Relaxed structures from a DFT study of the recoil ejection of H from the surface of α-cristobalite SiO2(101) with 4.9 Si-H per nm²

They can include metastable forms, forms that only their symmetry keeps from distorting, and reference structures, such as a clean host or a free molecule. Many lattices were held, and may come from another functional. Learned potentials proposed many of the starting structures, and made any amorphous part.

A slab (16 H, 56 O and 32 Si atoms), relaxed in r2SCAN with the first 40 atoms held:
104
Lattice="12.8567 0 0 -2.0524 12.6918 0 0 0 22.2" pbc="T T F"
H 7.08 2.814 2
H 3.353 5.987 2
H -0.375 9.16 2
H 8.755 12.333 2
H 1.73 0.184 2.474
H 10.859 3.357 2.474
H 7.132 6.53 2.474
H 3.405 9.703 2.474
O 5.86 1.102 3.332
O 2.133 4.275 3.332
O 11.262 7.448 3.332
O 7.535 10.621 3.332
Si 6.589 2.542 3.355
Si 2.862 5.715 3.355
Si -0.866 8.888 3.355
Si 8.264 12.061 3.355
Si 2.254 0.294 3.843
O 9.266 0.518 3.774
Si 11.383 3.467 3.843
O 5.539 3.691 3.774
Si 7.656 6.64 3.843
O 1.812 6.864 3.774
Si 3.929 9.813 3.843
O 10.941 10.037 3.774
O 0 2.816 3.898
O 9.129 5.989 3.898
O 5.402 9.162 3.898
O 1.675 12.335 3.898
Si 5.232 0.017 4.345
O 2.383 1.84 4.29
Si 1.505 3.19 4.345
O 11.512 5.013 4.29
Si 10.634 6.363 4.345
O 7.785 8.186 4.29
Si 6.907 9.536 4.345
O 4.058 11.358 4.29
O 7.806 2.577 4.414
O 4.078 5.75 4.414
O 0.351 8.923 4.414
O 9.48 12.096 4.414
Si 9.103 1.719 4.848
Si 5.376 4.893 4.848
Si 1.648 8.065 4.848
Si 10.778 11.238 4.848
O 10.406 2.674 4.861
O 6.678 5.847 4.861
O 2.952 9.02 4.86
O -0.776 12.194 4.861
O 5.255 0.63 5.843
O 1.528 3.803 5.843
O 10.657 6.976 5.844
O 6.931 10.148 5.844
O 8.908 1.139 6.342
O 5.18 4.312 6.342
O 1.453 7.485 6.341
O 10.582 10.658 6.342
Si 4.699 0.37 7.336
O 0.217 2.114 7.349
Si 0.972 3.543 7.336
O 9.347 5.286 7.349
Si 10.101 6.716 7.336
O 5.621 8.46 7.35
Si 6.375 9.889 7.336
O 1.894 11.632 7.349
O 3.667 1.54 7.748
O -0.061 4.713 7.748
O 9.069 7.887 7.749
O 5.343 11.059 7.749
Si 9.502 1.285 7.839
Si 5.774 4.458 7.839
Si 2.047 7.63 7.839
Si -1.68 10.804 7.839
O 10.969 0.618 7.929
O 7.241 3.791 7.928
O 3.514 6.964 7.928
O -0.213 10.137 7.928
O 9.647 2.836 8.273
O 5.919 6.009 8.272
O 2.191 9.181 8.273
O -1.535 12.355 8.272
O 5.897 0.395 8.424
Si 12.478 1.007 8.37
O 2.169 3.568 8.424
Si 8.75 4.18 8.37
O 11.299 6.741 8.425
Si 5.023 7.353 8.37
O 7.573 9.915 8.424
Si 1.296 10.526 8.37
Si 3.488 2.723 8.849
Si -0.239 5.896 8.849
Si 8.891 9.07 8.849
Si 5.163 12.242 8.849
O 8.51 0.52 8.857
O 4.782 3.693 8.856
O 1.056 6.865 8.856
O 10.185 10.04 8.857
H 12.524 1.521 9.745
H 8.795 4.693 9.745
H 5.067 7.866 9.745
H 1.339 11.04 9.745
H 3.306 2.177 10.196
H -0.421 5.35 10.196
H 8.708 8.524 10.197
H 4.981 11.697 10.197
